Relaxed surfaces of Fe3Pt4Ga (Pmmm)

Miller indices refer to the conventional cell with roughly a = 3.7 Å, b = 3.9 Å, c = 7.8 Å. A slab's termination, or an adsorbate's site, needn't be the most stable one. Unless it was free, the lattice is the bulk crystal's, which may come from another functional.

A (001) slab (3 Fe, 1 Ga and 4 Pt atoms, net moment 10.4 μB), relaxed in RPBE with the first 4 atoms held:
8
Lattice="3.765 0 0 0 3.9556 0 0 0 20.1043" pbc="T T F"
Ga 0 0 5.821
Pt 1.882 1.978 5.925
Pt 1.882 0 7.851
Fe 0 1.978 7.931
Fe 0 0 9.838
Pt 1.882 1.978 9.789
Pt 1.882 0 11.703
Fe 0 1.978 11.683

A (001) slab (3 Fe, 1 Ga and 4 Pt atoms, net moment 10.4 μB), relaxed in RPBE with the first 4 atoms held:
8
Lattice="3.765 0 0 0 3.9556 0 0 0 20.1043" pbc="T T F"
Pt 1.882 0 5.913
Fe 0 1.978 5.925
Fe 0 0 7.806
Pt 1.882 1.978 7.806
Pt 1.882 0 9.735
Fe 0 1.978 9.724
Pt 1.882 1.978 11.686
Ga 0 0 11.789

A (001) slab with N added as an adsorbate (6 Fe, 2 Ga, 1 N and 8 Pt atoms, net moment 19.5 μB), relaxed in RPBE with the first 8 atoms held:
17
Lattice="3.765 3.9556 0 -3.765 3.9556 0 0 0 20.1043" pbc="T T F"
Ga 0 0 5.821
Ga 0 3.956 5.821
Pt -1.882 1.978 5.925
Pt 1.882 1.978 5.925
Fe 0 1.978 7.931
Pt -1.882 3.956 7.851
Pt 1.882 3.956 7.851
Fe 0 5.933 7.931
Fe -0.013 3.956 9.639
Pt -1.87 1.967 9.807
Pt -1.87 5.944 9.807
Fe -3.759 3.956 9.918
Fe -0.007 1.804 11.727
Fe -0.007 6.107 11.727
Pt -1.454 3.956 11.807
Pt 1.411 3.956 11.759
N -3.529 3.956 12.033

A (001) slab with N added as an adsorbate (6 Fe, 2 Ga, 1 N and 8 Pt atoms, net moment 19.6 μB), relaxed in RPBE with the first 8 atoms held:
17
Lattice="3.765 3.9556 0 -3.765 3.9556 0 0 0 20.1043" pbc="T T F"
Ga 0 0 5.821
Ga 0 3.956 5.821
Pt -1.882 1.978 5.925
Pt 1.882 1.978 5.925
Fe 0 1.978 7.931
Pt -1.882 3.956 7.851
Pt 1.882 3.956 7.851
Fe 0 5.933 7.931
Fe 0 3.956 9.662
Pt -1.882 1.978 9.799
Pt 1.882 1.978 9.799
Fe 0 0 9.915
Fe 0 1.834 11.715
Fe 0 6.077 11.715
Pt -1.498 3.956 11.776
Pt 1.498 3.956 11.776
N 0 0 12.015

A (001) slab with O added as an adsorbate (6 Fe, 2 Ga, 1 O and 8 Pt atoms, net moment 20 μB), relaxed in RPBE with the first 8 atoms held:
17
Lattice="3.765 3.9556 0 -3.765 3.9556 0 0 0 20.1043" pbc="T T F"
Ga 0 0 5.821
Ga 0 3.956 5.821
Pt -1.882 1.978 5.925
Pt 1.882 1.978 5.925
Fe 0 1.978 7.931
Pt -1.882 3.956 7.851
Pt 1.882 3.956 7.851
Fe 0 5.933 7.931
Fe 0 3.956 9.643
Fe 0 0 9.791
Pt -1.882 1.978 9.83
Pt 1.882 1.978 9.83
Pt -1.395 3.956 11.732
Pt 1.395 3.956 11.732
Fe 0 1.528 11.802
Fe 0 6.383 11.802
O 0 0 12.874

A (001) slab (6 Fe, 2 Ga and 8 Pt atoms, net moment 20.9 μB), relaxed in RPBE with the first 8 atoms held:
16
Lattice="3.765 3.9556 0 -3.765 3.9556 0 0 0 20.1043" pbc="T T F"
Ga 0 0 5.821
Ga 0 3.956 5.821
Pt -1.882 1.978 5.925
Pt 1.882 1.978 5.925
Fe 0 1.978 7.931
Pt -1.882 3.956 7.851
Pt 1.882 3.956 7.851
Fe 0 5.933 7.931
Pt -1.882 1.978 9.796
Pt 1.882 1.978 9.796
Fe 0 3.956 9.753
Fe 0 0 9.9
Fe 0 1.806 11.697
Pt -1.739 3.956 11.708
Pt 1.739 3.956 11.708
Fe 0 6.105 11.697
